Relaxed structures: I4/mmm Na3PaF8(001) on Pm-3m SrTiO3(100)

1 cell of Na3PaF8(001) on 2 of SrTiO3(100), with [010] along [011]; the film is strained by +2.8% and +2.8% in the plane and −0.6% along its normal. The learned potential PET-MAD placed the film on the substrate, for up to three pairs of terminations. DFT then relaxed up to 6 Å on each side of the interface, with the rest of the substrate held and the rest of the film rigid, and the same atoms of each slab alone.

The interface (32 F, 12 Na, 30 O, 4 Pa, 10 Sr and 10 Ti atoms), relaxed in r2SCAN+rVV10:
98
Lattice="3.902 3.902 0 -3.902 3.902 0 0 0 53.76" pbc="T T F"
O 1.948 1.948 7.144
O 1.948 5.85 7.144
Sr -3.898 3.904 7.353
Sr 0.004 3.904 7.353
Ti -1.95 1.952 9.045
Ti 1.952 1.952 9.045
O -0.001 1.949 9.09
O -1.952 3.9 9.089
O 1.95 3.9 9.089
O -0.001 5.851 9.09
O 1.95 1.949 11.056
Sr -3.9 3.903 11.098
Sr 0.002 3.903 11.098
O 1.95 5.851 11.056
Ti -1.951 1.951 12.991
O 0 1.951 12.991
Ti 1.951 1.951 12.991
O -1.951 3.902 12.991
O 1.951 3.902 12.991
O 0 5.853 12.991
Sr 0 0 14.942
O -1.951 1.951 14.942
O 1.951 1.951 14.942
Sr 0 3.902 14.942
Ti -1.951 1.951 16.893
O 0 1.951 16.893
Ti 1.951 1.951 16.893
O -1.951 3.902 16.893
O 1.951 3.902 16.893
O 0 5.853 16.893
Sr 0 0 18.844
O -1.951 1.951 18.844
O 1.951 1.951 18.844
Sr 0 3.902 18.844
O 0.012 5.966 20.74
O 0.018 1.863 20.833
O -1.829 3.912 20.754
O 1.864 3.913 20.811
Ti -1.977 5.814 20.779
Ti 1.901 5.829 20.784
Sr -0.035 3.856 22.723
O -1.843 5.818 22.743
O 1.881 5.921 22.74
Sr 3.86 3.871 22.833
O 0.043 1.964 24.512
O 1.932 3.929 24.584
Ti -2.008 5.778 24.623
Ti 1.855 5.775 24.636
O -1.905 3.931 24.722
O 0.024 5.831 24.744
Na -0.028 3.687 25.938
F -1.662 1.891 26.704
F 1.789 2.407 26.818
F -3.774 3.87 27.11
F 0.303 4.465 27.87
Na -1.872 4.113 28.23
Pa 2.389 4.1 28.36
F -1.055 2.191 29.17
F -1.61 6.034 29.388
F -3.639 3.923 29.675
F 1.277 4.297 30.199
Na 0.32 2.201 30.992
Na 0.061 6.018 31.076
F -0.115 3.95 32.447
F 0.15 0.411 32.451
F -2.112 2.311 32.451
F -1.752 5.947 32.452
Pa -1.932 4.128 33.703
Na 1.971 4.13 33.706
F 0.148 0.398 34.957
F -2.098 2.312 34.963
F -0.112 3.956 34.956
F -1.756 5.941 34.962
Na 0.019 2.175 36.362
Na 0.023 6.083 36.36
F -1.752 2.046 37.771
F 1.79 2.311 37.77
F 3.787 3.95 37.766
F 0.15 4.313 37.77
Na -1.931 4.13 39.025
Pa 1.971 4.128 39.023
F -1.755 2.04 40.282
F 1.804 2.312 40.282
F 3.79 3.956 40.275
F 0.148 4.3 40.276
Na 0.02 2.178 41.731
Na 0.023 6.076 41.722
F 0.157 0.25 43.099
F 1.996 2.062 43.132
F -1.952 2.298 43.132
F -0.118 4.108 43.105
Na 1.981 4.129 44.344
Pa -1.933 4.132 44.406
F 0.113 0.203 45.649
F -0.08 4.167 45.65
F 1.97 2.043 45.696
F -1.932 2.323 45.695
Na 0.015 6.087 46.633

The strained slab of I4/mmm Na3PaF8(001) alone (32 F, 12 Na and 4 Pa atoms), relaxed in r2SCAN+rVV10:
48
Lattice="3.902 3.902 0 -3.902 3.902 0 0 0 33.6" pbc="T T F"
Na 0.003 2.19 6.56
F -1.94 2.033 7.512
F 1.946 2.346 7.51
F -0.121 0.272 7.551
F 0.127 4.108 7.55
Na -1.947 4.139 8.808
Pa 1.954 4.14 8.796
F -1.919 2.063 10.047
F 1.926 2.313 10.045
F -0.145 0.211 10.075
F 0.152 4.163 10.074
Na 0.003 2.188 11.45
Na 0 6.089 11.447
F 0.131 0.419 12.887
F -2.131 2.319 12.887
F -0.135 3.959 12.883
F -1.771 5.956 12.889
Pa -1.951 4.136 14.14
Na 1.952 4.138 14.143
F 0.129 0.406 15.394
F -2.117 2.321 15.399
F -0.131 3.965 15.392
F -1.775 5.95 15.399
Na 0 2.184 16.799
Na 0.003 6.091 16.797
F -1.771 2.054 18.208
F 1.771 2.319 18.207
F 3.767 3.959 18.203
F 0.131 4.321 18.206
Na -1.95 4.138 19.462
Pa 1.951 4.136 19.459
F -1.775 2.048 20.718
F 1.785 2.321 20.719
F 3.771 3.965 20.712
F 0.129 4.308 20.713
Na 0.001 2.187 22.168
Na 0.003 6.084 22.159
F 0.138 0.259 23.536
F -0.137 4.116 23.542
F 1.976 2.07 23.569
F -1.971 2.306 23.568
Pa -1.952 4.141 24.843
Na 1.962 4.138 24.781
F 0.094 0.212 26.086
F 1.95 2.051 26.133
F -1.952 2.331 26.132
F -0.099 4.175 26.087
Na -0.005 6.096 27.07

The interface (32 F, 12 Na, 30 O, 4 Pa, 10 Sr and 10 Ti atoms), relaxed in r2SCAN+rVV10:
98
Lattice="3.902 3.902 0 -3.902 3.902 0 0 0 53.76" pbc="T T F"
O 0.046 1.98 6.912
O -1.913 3.937 6.905
O 1.989 3.937 6.905
O 0.046 5.881 6.912
Ti 1.89 1.905 6.999
Ti 1.89 5.806 6.999
Sr -0.035 3.886 8.739
Sr 3.867 3.886 8.739
O -1.932 1.957 8.84
O -1.932 5.859 8.84
Ti 1.908 1.948 10.807
O 0.022 1.952 10.79
O -1.923 3.902 10.791
O 1.979 3.902 10.791
Ti 1.908 5.85 10.807
O 0.022 5.854 10.79
Sr 0 0 12.729
O -1.951 1.951 12.729
O 1.951 1.951 12.729
Sr 0 3.902 12.729
Ti -1.951 1.951 14.68
O 0 1.951 14.68
Ti 1.951 1.951 14.68
O -1.951 3.902 14.68
O 1.951 3.902 14.68
O 0 5.853 14.68
Sr 0 0 16.631
O -1.951 1.951 16.631
O 1.951 1.951 16.631
Sr 0 3.902 16.631
Ti -1.951 1.951 18.582
O 0 1.951 18.582
Ti 1.951 1.951 18.582
O -1.951 3.902 18.582
O 1.951 3.902 18.582
O 0 5.853 18.582
O -1.951 1.956 20.524
Sr -0.007 3.901 20.491
O -1.949 5.852 20.509
Sr 0 7.803 20.486
O -0.006 2.031 22.476
Ti 1.938 1.957 22.539
O -2.035 3.896 22.486
O 2.045 3.91 22.468
O 0.009 5.769 22.479
Ti 1.94 5.839 22.498
Sr -3.879 3.891 24.242
Sr -0.058 3.894 24.278
O 1.955 1.971 24.393
O -1.949 1.951 24.456
Na 1.959 5.311 26.552
F 0.008 4.414 26.831
F 0.171 1.389 27.185
F 2.155 3.234 27.431
F -1.786 3.048 27.916
Pa 0.299 3.059 28.599
Na 0.062 7.089 28.671
F 0.727 5.075 29.351
F 0.146 1.161 29.792
F 2.051 2.899 29.959
F -1.009 3.376 30.315
Na 2.12 5.144 31.253
Na -2.042 5.059 31.401
F 0.059 1.081 32.735
F -2.207 2.986 32.73
F 1.961 3.348 32.734
F -0.301 5.248 32.734
Na -0.12 3.165 33.989
Pa -0.121 7.065 33.986
F 0.055 1.075 35.245
F -2.203 2.992 35.239
F 1.959 3.335 35.24
F -0.287 5.25 35.246
Na -2.069 5.118 36.643
Na 1.83 5.113 36.645
F 1.695 2.986 38.049
F -0.301 1.346 38.053
F -1.941 3.348 38.053
F 0.059 4.983 38.054
Pa -0.121 3.163 39.306
Na -0.12 7.067 39.308
F -0.287 1.348 40.565
F 1.699 2.992 40.558
F -1.943 3.335 40.559
F 0.055 4.977 40.565
Na -2.068 5.111 42.005
Na 1.831 5.116 42.014
F -0.096 1.097 43.415
F -2.209 3.143 43.388
F 1.968 3.188 43.383
F -0.141 5.235 43.415
Na -0.11 3.165 44.627
Pa -0.122 7.069 44.689
F 1.924 3.141 45.932
F -2.171 3.202 45.933
F -0.122 1.078 45.979
F -0.122 5.26 45.978
Na -2.077 5.122 46.916
